Relaxed point defects in Cd2Zn3S2Se3 (P21)

Each is one defect in a periodic cell, named by the atoms that it adds and removes. Nearby atoms may have rearranged, and its site needn't be the most stable one. Unless it was free, the lattice is the bulk crystal's, which may come from another functional.

Zn in place of one Se atom (Cd12S12Se17Zn19, charge -1, atomic moments summing to 0.6 μB), relaxed in r2SCAN:
60
Lattice="-7.0122 -6.652 0.017 -3.4821 6.652 -10.1446 3.53 -6.652 -10.1617" pbc="T T T"
Zn -4.112 -3.351 -19.355
Cd -6.33 -6.515 -19.243
Zn -3.245 -4.437 -17.422
Zn -2.808 0.092 -17.279
S -0.571 -0.55 -17.152
Cd -1.056 -3.071 -16.742
Se -4.091 -0.758 -15.371
Se -4.13 -7.62 -15.344
Zn -6.363 -6.57 -15.253
Zn -3.376 -3.131 -15.273
Se 0.693 -4.248 -15.058
Se -5.997 -4.136 -15.145
Cd -2.908 -6.527 -13.284
Zn -7.473 -3.353 -13.287
S -2.75 2.699 -13.316
S -2.793 -3.978 -13.179
Se -7.42 -0.885 -13.217
Se -0.42 -0.867 -13.235
Cd -2.873 0.147 -13.218
Zn -0.549 -3.354 -13.144
Cd -4.101 -9.845 -11.298
S -4.141 -7.298 -11.179
Zn 0.668 -6.651 -11.171
Zn -6.365 -6.646 -11.186
Cd -4.143 -3.207 -11.158
Zn -6.357 -0.013 -11.17
Se -6.503 2.448 -11.209
Cd -4.017 3.399 -11.151
Se -6.606 -4.203 -11.135
Se 0.483 -4.189 -11.103
S -4.123 -0.651 -11.143
S -2.883 -10.618 -9.23
Se -0.412 -7.509 -9.157
Se -7.48 -1.006 -9.226
Se -0.486 -0.833 -9.182
Cd -2.875 -6.556 -9.09
S -2.832 -4.006 -9.126
Zn -7.835 -3.419 -9.105
Zn -0.627 -3.282 -9.113
Cd -2.963 0.187 -9.016
S -3.073 2.713 -8.891
Zn -6.382 -6.675 -7.124
Se -6.557 -4.223 -7.125
Se 0.541 -4.111 -7.117
Cd -4.095 -3.257 -7.067
Zn -6.442 -0.127 -7.147
Cd -3.953 -9.897 -7.034
S -4.134 -7.321 -6.994
S -4.167 -0.727 -6.963
Se -0.652 -0.869 -5.229
Zn -2.932 -6.629 -5.112
Zn -0.514 -3.321 -5.053
Zn -2.976 -0.029 -5.082
Se -2.818 -4.186 -4.958
Zn -7.57 -3.407 -5.034
S -6.33 -4.041 -3.169
Cd -6.417 -6.594 -3.077
Zn -4.112 -3.336 -3.063
Se -3.983 -0.881 -3.016
S -0.647 -0.688 -1.017

Zn in place of one Se atom (Cd12S12Se17Zn19, charge -3, atomic moments summing to 0.5 μB), loosely relaxed in r2SCAN:
60
Lattice="-7.0122 -6.652 0.017 -3.4821 6.652 -10.1446 3.53 -6.652 -10.1617" pbc="T T T"
Zn -4.143 -3.338 -19.214
Cd -6.354 -6.437 -19.07
Se -2.84 -4.226 -17.343
Cd -0.441 -3.197 -17.203
Zn -2.782 0.129 -17.215
S -0.574 -0.683 -17.046
Cd -7.106 -3.102 -16.447
Zn -4.269 -3.282 -15.513
Se -4.063 -7.678 -15.403
Se -4.068 -0.752 -15.361
Zn -6.423 -6.744 -15.015
Se 0.72 -4.232 -15.045
Zn -6.025 -4.525 -14.593
Zn -7.946 -3.358 -13.81
S -2.829 -4.01 -13.427
Cd -3.003 -6.515 -13.294
Se -7.435 -0.858 -13.172
Cd -2.855 0.117 -13.205
S -3.096 2.664 -13.237
Zn -0.63 -3.486 -13.08
Se -0.507 -1.071 -13.032
Cd -4.121 -3.268 -11.367
Se -6.6 -4.182 -11.322
Zn -6.351 -6.609 -11.16
Zn -6.375 0.004 -11.156
Cd -3.998 -9.894 -11.069
S -4.128 -7.329 -11.147
Zn 0.687 -6.683 -11.117
Se 0.548 -4.244 -11.075
S -4.155 -0.686 -11.137
Se -6.601 2.471 -11.103
Cd -4.16 3.475 -11.095
S -2.835 -3.96 -9.223
Zn -7.558 -3.368 -9.243
Se -0.394 -7.519 -9.092
Cd -2.861 -6.517 -9.08
Zn -0.586 -3.352 -9.075
Se -7.451 -0.889 -9.136
Se -0.403 -0.88 -9.133
Cd -2.871 0.079 -9.079
S -2.784 2.626 -9.141
S -2.878 -10.562 -8.896
Zn -6.328 -6.683 -7.084
Se -6.541 -4.234 -7.149
Se 0.622 -4.089 -7.109
Cd -4.099 -3.255 -7.139
Zn -6.355 -0.029 -7.098
S -4.084 -7.22 -6.978
S -4.104 -0.691 -6.968
Se -0.611 -0.866 -5.183
Zn -2.916 -6.586 -5.059
Zn -0.575 -3.361 -5.122
Zn -2.919 -0.014 -5.057
Se -2.903 -4.13 -4.956
Zn -7.492 -3.427 -5.036
S -6.358 -4.014 -3.088
Cd -6.384 -6.565 -3.017
Zn -4.14 -3.3 -3.011
Se -3.99 -0.846 -2.991
S -0.604 -0.636 -0.912

Se in place of one Zn atom (Cd24S24Se37Zn35, charge +2), relaxed in r2SCAN:
120
Lattice="0 13.3039 0 10.4943 0 10.1276 10.5422 0 -10.1787" pbc="T T T"
S 11.185 2.655 -9.176
S 11.185 9.306 -9.178
Cd 11.129 0.116 -9.114
Cd 11.13 6.762 -9.101
Zn 7.64 0.01 -7.143
Se 7.493 2.455 -7.124
Cd 9.943 3.451 -7.12
Zn 7.638 6.653 -7.141
Se 7.493 9.105 -7.13
Cd 9.948 10.073 -7.111
S 9.871 5.991 -7.011
S 9.868 12.628 -7.02
Se 13.366 5.79 -5.253
Se 13.362 12.42 -5.257
Zn 11.116 0.054 -5.223
Se 6.355 5.787 -5.241
Se 6.36 12.417 -5.249
Zn 6.448 3.346 -5.091
Zn 13.48 3.35 -5.112
Zn 11.073 6.641 -5.134
Zn 6.456 9.959 -5.086
Zn 13.473 9.961 -5.106
Se 11.181 2.47 -4.978
Se 11.18 9.097 -4.977
Cd 14.658 0.148 -3.231
S 7.638 2.677 -3.182
S 14.685 2.674 -3.22
Zn 9.842 3.355 -3.154
S 7.649 9.309 -3.186
S 14.688 9.323 -3.221
Se 9.977 12.389 -3.174
Cd 7.456 0.157 -3.111
Zn 16.938 3.336 -3.078
Se 10.037 5.786 -3.065
Se 17.065 5.785 -3.077
Cd 7.56 6.751 -3.109
Cd 14.617 6.761 -3.147
Zn 9.885 9.854 -3.077
Zn 16.934 9.966 -3.07
Se 17.064 12.427 -3.068
Se 11.153 -0.001 -1.053
Zn 18.179 0.024 -1.071
Cd 6.378 3.475 -1.09
Cd 13.548 3.512 -1.121
Zn 18.171 6.659 -1.068
Cd 13.445 9.943 -1.117
Cd 6.39 10.07 -1.096
Zn 4.112 0.01 -1.026
Se 3.947 2.459 -1
Se 17.978 2.465 -1.038
Se 10.98 2.613 -1.018
S 6.341 6.006 -1.014
S 13.374 6.03 -1.035
Zn 11.141 6.63 -1.048
Zn 4.114 6.661 -1.028
Se 3.94 9.113 -0.998
Se 10.957 9.102 -1.019
Se 17.983 9.109 -1.036
S 6.342 12.624 -1.012
S 13.39 12.616 -1.032
Se 17.076 12.432 0.942
S 7.639 2.673 0.992
S 14.667 2.673 0.984
Zn 2.854 3.336 1.022
Zn 16.903 3.336 0.988
Se 3.04 5.781 0.993
Se 10.05 5.785 0.98
Se 17.073 5.784 0.951
S 7.638 9.312 0.992
S 14.675 9.33 0.988
Zn 9.859 9.859 1.025
Zn 2.852 9.981 1.023
Zn 16.906 9.973 0.982
Se 3.041 12.43 0.994
Cd 7.481 0.155 1.084
Zn 9.825 3.356 1.108
Cd 7.574 6.76 1.075
Cd 14.631 6.774 1.071
Se 10.009 12.395 1.101
Cd 14.675 0.158 1.164
Zn 4.104 0.006 3.012
Se 3.961 2.454 3.033
Se 10.996 2.481 3.045
Zn 11.131 6.633 3.029
Zn 4.103 6.654 3.018
Se 3.96 9.107 3.03
Se 10.987 9.095 3.03
Zn 11.173 0.062 3.125
Cd 6.408 3.453 3.098
Cd 13.458 3.468 3.087
S 13.365 6.003 3.144
Cd 6.416 10.069 3.094
Cd 13.443 10.067 3.086
S 6.339 5.996 3.165
S 6.335 12.626 3.179
S 13.36 12.627 3.157
Se 9.841 5.783 4.919
Se 9.835 12.422 4.916
Zn 7.549 6.654 5.048
Zn 14.556 6.656 5.044
Zn 7.547 0.008 5.053
Zn 14.562 0.005 5.05
Zn 9.94 3.342 5.104
Zn 9.948 9.965 5.084
Se 7.655 2.449 5.198
Se 14.663 2.45 5.198
Se 7.658 9.102 5.206
Se 14.662 9.102 5.206
S 11.144 2.655 6.966
Cd 11.07 6.757 7.049
S 11.146 9.306 6.957
Cd 11.072 0.112 7.054
Zn 13.37 3.333 7.097
Se 13.524 5.78 7.086
Zn 13.37 9.98 7.099
Se 13.527 12.431 7.085
Cd 9.901 10.08 9.046
Cd 9.897 3.446 9.05
S 9.838 5.984 9.128
S 9.833 12.625 9.123

One Cd vacancy (Cd23S24Se36Zn36, charge -2), relaxed in r2SCAN:
119
Lattice="0 13.3039 0 10.4943 0 10.1276 10.5422 0 -10.1787" pbc="T T T"
S 11.194 2.672 -9.177
S 11.19 9.323 -9.176
Cd 11.132 0.115 -9.085
Cd 11.134 6.777 -9.089
Zn 7.66 0.007 -7.153
Se 7.51 2.473 -7.135
Cd 9.985 3.431 -7.064
Zn 7.649 6.666 -7.142
Se 7.506 9.124 -7.132
Cd 9.976 10.109 -7.072
S 9.884 5.994 -7
S 9.898 12.656 -6.984
Se 6.371 5.79 -5.23
Se 13.385 5.766 -5.247
Se 6.373 12.447 -5.231
Zn 6.478 3.329 -5.081
Zn 11.106 6.664 -5.112
Zn 6.477 9.991 -5.076
Zn 13.488 10.104 -5.075
Zn 11.213 13.251 -5.105
Se 11.205 2.44 -4.958
Zn 13.543 3.285 -5.011
Se 11.203 9.112 -4.957
Se 13.486 12.5 -5.049
S 14.698 2.52 -3.218
S 7.678 2.673 -3.186
S 7.677 9.325 -3.182
S 14.691 9.294 -3.217
Cd 7.62 0.113 -3.101
Zn 9.935 3.315 -3.06
Zn 16.824 3.291 -3.089
Se 10.06 5.789 -3.059
Se 17.066 5.772 -3.077
Cd 7.608 6.773 -3.101
Cd 14.604 6.767 -3.115
Zn 9.926 10.001 -3.056
Zn 16.896 10.108 -3.079
Se 10.058 12.45 -3.052
Se 16.842 12.509 -3.065
Cd 13.495 3.365 -1.212
Cd 13.463 10.238 -1.174
S 13.447 12.724 -1.174
Zn 18.099 13.263 -1.167
Se 17.982 2.454 -1.055
Cd 6.432 3.441 -1.089
Zn 11.185 6.672 -1.054
Zn 18.158 6.67 -1.078
Se 17.975 9.124 -1.053
Cd 6.427 10.109 -1.088
Zn 4.137 0.018 -1.003
Se 3.962 2.48 -1.003
Se 10.987 2.46 -1.021
S 13.375 5.944 -1.038
S 6.364 5.996 -1.014
Zn 4.145 6.672 -1.025
Se 3.96 9.13 -1.01
Se 11.013 9.125 -1.031
S 6.361 12.658 -1.012
Zn 11.263 13.287 -1.046
Cd 14.568 0.089 0.936
S 14.667 9.326 0.937
S 7.67 2.679 0.999
S 14.676 2.661 0.963
Zn 2.877 3.332 1.046
Zn 9.899 3.337 0.979
Zn 16.89 3.319 0.958
Se 3.057 5.797 0.997
Se 10.068 5.8 0.971
Se 17.075 5.789 0.956
Cd 14.611 6.781 1.016
S 7.67 9.325 0.995
Zn 2.87 9.994 1.035
Zn 9.899 9.997 0.975
Zn 16.887 10.004 0.971
Se 3.055 12.447 1.02
Se 10.059 12.452 0.966
Se 17.071 12.451 0.955
Cd 7.6 0.124 1.097
Cd 7.604 6.778 1.083
Zn 11.122 0.003 3.01
Se 3.961 2.442 3.039
Se 10.987 2.471 3.015
Cd 13.451 3.44 3.028
Zn 4.118 6.672 3.049
Zn 11.134 6.669 3.01
Se 3.966 9.125 3.048
Se 10.991 9.125 3.011
Cd 13.454 10.115 3.022
Cd 6.417 3.408 3.107
S 13.371 6 3.132
Cd 6.426 10.115 3.092
S 13.37 12.664 3.125
S 6.352 5.98 3.162
S 6.343 12.656 3.171
Zn 4.057 13.253 3.158
Se 9.851 5.793 4.911
Se 9.827 12.446 4.912
Zn 14.565 0.006 5.018
Zn 14.566 6.663 5.022
Zn 9.935 3.331 5.067
Zn 7.543 6.663 5.06
Zn 9.938 9.998 5.06
Se 7.666 2.44 5.217
Se 14.669 2.467 5.177
Se 7.652 9.114 5.215
Se 14.667 9.12 5.169
Zn 7.473 13.255 5.155
Cd 11.054 0.108 7.04
S 11.155 2.671 6.957
Cd 11.066 6.777 7.043
S 11.151 9.328 6.956
Zn 13.389 3.335 7.082
Se 13.535 5.799 7.083
Zn 13.387 9.997 7.075
Se 13.536 12.456 7.09
Cd 9.875 3.436 9.048
Cd 9.88 10.116 9.048
S 9.842 5.993 9.13
S 9.823 12.658 9.132
